Relaxed surfaces of TiMoN2 (P63/mmc)

Miller indices refer to the conventional cell with roughly a = 2.9 Å, c = 10.5 Å. A slab's termination, or an adsorbate's site, needn't be the most stable one. Unless it was free, the lattice is the bulk crystal's, which may come from another functional.

A (10-11) slab (20 Mo, 40 N and 20 Ti atoms), relaxed in r2SCAN:
80
Lattice="5.8506 0 0 1.4626 10.8093 0 0 0 27.014" pbc="T T F"
Ti 5.852 0.575 7.445
N 1.461 6.343 7.625
Mo 2.781 7.934 7.921
Mo 6.002 7.935 7.923
N 1.465 9.587 7.924
N 4.391 6.531 8.05
N 1.418 1.2 8.497
N 4.437 1.214 8.483
Ti 2.878 5.27 8.647
Ti 5.89 5.256 8.642
N 4.393 9.199 8.593
N 1.484 3.797 9.088
N 4.376 3.826 9.107
Mo 2.927 2.245 9.547
Mo 5.86 2.321 9.647
Ti 2.907 10.141 9.566
Ti 5.87 10.151 9.569
Mo 4.392 7.497 9.976
Mo 1.466 7.591 10.276
N 5.849 5.942 10.535
N 2.93 5.958 10.56
N 2.931 0.412 10.821
N 5.852 0.461 10.894
Ti 1.469 4.505 11.059
Ti 4.392 4.545 11.076
N 3.014 8.624 11.197
N 5.763 8.608 11.211
N 2.918 3.054 11.556
N 5.866 3.088 11.612
Mo 1.477 1.531 12.002
Mo 4.382 1.558 11.978
Ti 1.464 9.568 12.117
Ti 4.387 9.683 12.218
Mo 2.975 6.884 12.581
Mo 5.797 6.877 12.569
N 1.459 5.407 13.04
N 4.386 5.377 13.042
N 5.869 10.641 13.328
N 2.908 10.621 13.372
Ti 2.915 3.929 13.509
Ti 5.861 3.912 13.505
N 1.48 8.029 13.642
N 4.37 8.009 13.686
N 1.467 2.433 13.974
N 4.39 2.463 13.972
Mo 2.979 0.964 14.445
Mo 5.801 0.957 14.433
Ti 5.851 8.967 14.796
Ti 2.924 9.082 14.897
Mo 1.448 6.31 15.013
Mo 4.394 6.282 15.036
N 2.91 4.752 15.402
N 5.858 4.787 15.458
N 1.374 10.026 15.817
N 4.476 10.042 15.803
Ti 4.384 3.296 15.938
Ti 1.456 3.336 15.955
N 2.924 7.38 16.12
N 5.845 7.429 16.193
N 2.927 1.898 16.479
N 5.846 1.882 16.454
Mo 1.46 0.249 16.738
Mo 4.384 0.343 17.038
Mo 2.915 5.52 17.367
Ti 1.481 8.509 17.448
Ti 4.368 8.499 17.445
Mo 5.849 5.596 17.467
N 1.441 4.043 17.926
N 4.399 4.014 17.907
Ti 2.886 2.585 18.372
Ti 5.898 2.57 18.367
N 5.846 9.451 18.422
N 1.507 6.641 18.517
N 4.339 6.626 18.531
N 4.385 1.31 18.964
N 2.923 9.063 19.09
Mo 1.607 10.715 19.094
Mo 4.237 10.715 19.091
N 1.465 1.498 19.39
Ti 2.924 7.265 19.569

A (10-11) slab (10 Mo, 20 N and 10 Ti atoms), relaxed in r2SCAN with the first 16 atoms held:
40
Lattice="2.9253 0 0 1.4626 10.8093 0 0 0 27.9287" pbc="T T F"
N 2.925 4.764 11.642
N 1.463 10.07 12.052
Ti 1.463 3.327 12.164
N 2.925 7.392 12.276
N 2.925 1.889 12.686
Mo 1.463 0.377 13.19
Ti 1.463 8.434 13.395
Mo 2.925 5.683 13.601
N 1.463 4.171 14.105
N 2.925 9.476 14.515
Ti 2.925 2.733 14.627
N 1.463 6.799 14.738
N 1.463 1.295 15.149
Mo 1.463 10.592 15.653
Ti 2.925 7.841 15.858
Mo 1.463 5.089 16.064
N 2.925 8.53 7.63
Ti 1.463 9.432 8.49
Mo 2.925 6.921 8.858
N 1.463 5.383 9.112
N 2.925 10.662 9.581
Ti 2.925 4.002 9.768
N 1.463 8.042 9.909
N 1.463 2.568 10.158
Mo 2.925 1.052 10.669
Ti 2.925 9.095 10.983
Mo 1.463 6.289 11.155
N 2.925 3.569 16.483
N 1.463 8.815 17.003
Ti 1.463 2.202 17.187
N 2.925 6.081 17.306
N 2.925 0.754 17.647
Mo 2.925 10.039 18.055
Mo 2.925 4.124 18.407
Ti 1.463 7.266 18.509
N 1.463 2.834 19.283
Ti 2.925 1.355 19.564
N 2.925 7.78 19.75
N 1.463 0.007 20.109
Mo 1.463 9.251 20.169

A (10-13) slab (24 Mo, 48 N and 24 Ti atoms), relaxed in r2SCAN:
96
Lattice="5.8506 0 0 1.4626 12.9686 0 0 0 27.0165" pbc="T T F"
Ti 5.852 0.672 7.542
N 1.457 11.817 7.696
N 4.376 10.993 7.931
N 2.923 4.553 8.1
N 5.851 4.587 8.105
Ti 1.465 6.034 8.384
Ti 4.391 6.034 8.362
N 2.962 7.465 8.376
N 5.813 7.47 8.415
Mo 1.459 3.091 8.478
Mo 4.392 3.088 8.48
N 1.458 0.921 8.765
N 4.392 0.923 8.767
Mo 4.384 8.963 8.833
Mo 1.47 8.822 8.885
Ti 2.966 11.649 8.946
Ti 5.791 11.654 8.933
N 2.878 9.985 9.91
N 5.904 9.998 9.896
Mo 2.926 1.263 10.225
Mo 5.851 1.288 10.32
Ti 5.848 4.344 10.29
Ti 2.928 4.376 10.348
N 1.454 5.79 10.329
N 4.399 5.796 10.32
N 1.473 2.81 10.483
N 4.378 2.809 10.491
Mo 2.935 7.258 10.675
Mo 5.844 7.273 10.7
N 4.387 12.187 10.678
N 1.465 12.216 10.752
Ti 1.459 9.845 11.294
Ti 4.394 9.896 11.259
N 1.473 7.926 12.109
N 4.378 7.94 12.106
Mo 2.925 12.667 12.188
Mo 5.851 12.665 12.183
N 2.927 1.246 12.389
N 5.847 1.262 12.442
Ti 1.466 2.876 12.54
Ti 4.386 2.877 12.554
N 2.923 4.367 12.605
N 5.851 4.362 12.601
N 2.927 10.554 12.731
N 5.85 10.559 12.724
Mo 1.469 5.913 12.851
Mo 4.379 5.91 12.862
Ti 2.932 8.514 13.519
Ti 5.844 8.515 13.497
Mo 1.457 11.116 14.166
Mo 4.397 11.119 14.155
N 2.926 6.47 14.292
N 5.849 6.475 14.285
N 2.925 12.667 14.416
N 5.852 12.662 14.411
Ti 2.927 1.184 14.463
Ti 5.848 1.184 14.476
N 1.466 2.798 14.574
N 4.386 2.814 14.628
Mo 2.925 4.364 14.833
Mo 5.851 4.362 14.828
N 1.453 9.103 14.907
N 4.398 9.089 14.91
Ti 1.466 7.184 15.723
Ti 4.382 7.133 15.757
N 1.46 4.814 16.265
N 4.388 4.843 16.339
Mo 2.932 9.757 16.316
Mo 5.841 9.771 16.342
N 2.935 1.252 16.526
N 5.841 1.251 16.533
Mo 1.462 2.772 16.696
N 1.472 11.239 16.687
N 4.377 11.233 16.696
Ti 2.928 12.685 16.727
Ti 5.848 12.654 16.668
Mo 4.387 2.798 16.792
N 2.872 7.031 17.121
N 5.898 7.044 17.106
Ti 2.984 5.375 18.084
Ti 5.81 5.38 18.071
Mo 1.455 8.207 18.132
N 2.921 3.138 18.249
Mo 4.392 8.067 18.183
N 5.855 3.14 18.251
Mo 2.922 0.973 18.537
Mo 5.855 0.97 18.538
N 2.963 9.559 18.601
N 5.814 9.564 18.641
Ti 1.461 10.995 18.633
Ti 4.385 10.995 18.655
N 2.925 12.442 18.911
N 5.853 12.476 18.917
N 4.4 6.037 19.086
N 1.469 5.212 19.321
Ti 1.461 3.389 19.474

A (10-10) slab (10 Mo, 20 N and 10 Ti atoms), relaxed in r2SCAN:
40
Lattice="2.9253 0 0 0 10.5082 0 0 0 28.2113" pbc="T T F"
Mo 1.463 7.881 7.733
N 0 6.39 8.063
N 0 9.373 8.063
Ti 1.463 5.382 9.017
Ti 1.463 10.38 9.017
N 0 1.237 9.821
N 0 4.017 9.821
Mo 0 7.881 9.947
Mo 1.463 2.627 10.591
N 1.463 6.492 10.714
N 1.463 9.271 10.714
Ti 0 0.02 11.578
Ti 0 5.234 11.578
N 1.463 1.289 12.384
N 1.463 3.965 12.384
Mo 1.463 7.881 12.554
Mo 0 2.627 13.164
N 0 6.527 13.281
N 0 9.236 13.281
Ti 1.463 0 14.106
Ti 1.463 5.254 14.106
N 0 1.273 14.93
N 0 3.981 14.93
Mo 0 7.881 15.048
Mo 1.463 2.627 15.658
N 1.463 6.543 15.827
N 1.463 9.219 15.827
Ti 0 5.274 16.633
Ti 0 10.489 16.633
N 1.463 1.238 17.497
N 1.463 4.017 17.497
Mo 1.463 7.881 17.62
Mo 0 2.627 18.264
N 0 6.491 18.391
N 0 9.271 18.391
Ti 1.463 0.128 19.194
Ti 1.463 5.126 19.194
N 0 1.136 20.148
N 0 4.118 20.148
Mo 1.463 2.627 20.478

A (10-12) slab (10 Mo, 20 N and 10 Ti atoms), relaxed in r2SCAN:
40
Lattice="2.9253 0 0 0 11.666 0 0 0 26.457" pbc="T T F"
N 0 7.563 7.58
N 1.463 4.175 8.314
Mo 0 5.714 8.451
N 1.463 1.219 8.608
Ti 0 2.686 8.62
Ti 1.463 8.271 8.563
Mo 0 11.453 9.246
N 1.463 6.607 9.713
N 0 9.302 9.939
Mo 1.463 4.551 10.535
N 0 2.951 10.595
Ti 1.463 1.429 10.803
Ti 0 7.275 11.02
N 0 11.588 11.241
Mo 1.463 10.016 11.349
N 0 5.372 11.879
N 1.463 8.088 12.29
Mo 0 3.445 12.869
N 1.463 1.864 12.958
Ti 0 0.332 13.228
Ti 1.463 6.165 13.228
N 1.463 10.465 13.499
Mo 0 8.884 13.588
N 1.463 4.242 14.167
N 0 6.957 14.578
Mo 1.463 2.313 15.108
N 0 0.741 15.216
Ti 0 5.054 15.437
Ti 1.463 10.9 15.654
Mo 1.463 7.778 15.922
N 0 9.378 15.862
N 0 3.027 16.518
N 1.463 5.722 16.744
Mo 0 0.876 17.211
Ti 0 9.643 17.837
N 1.463 11.11 17.849
Ti 1.463 4.058 17.894
Mo 0 6.615 18.006
N 1.463 8.154 18.143
N 0 4.766 18.877
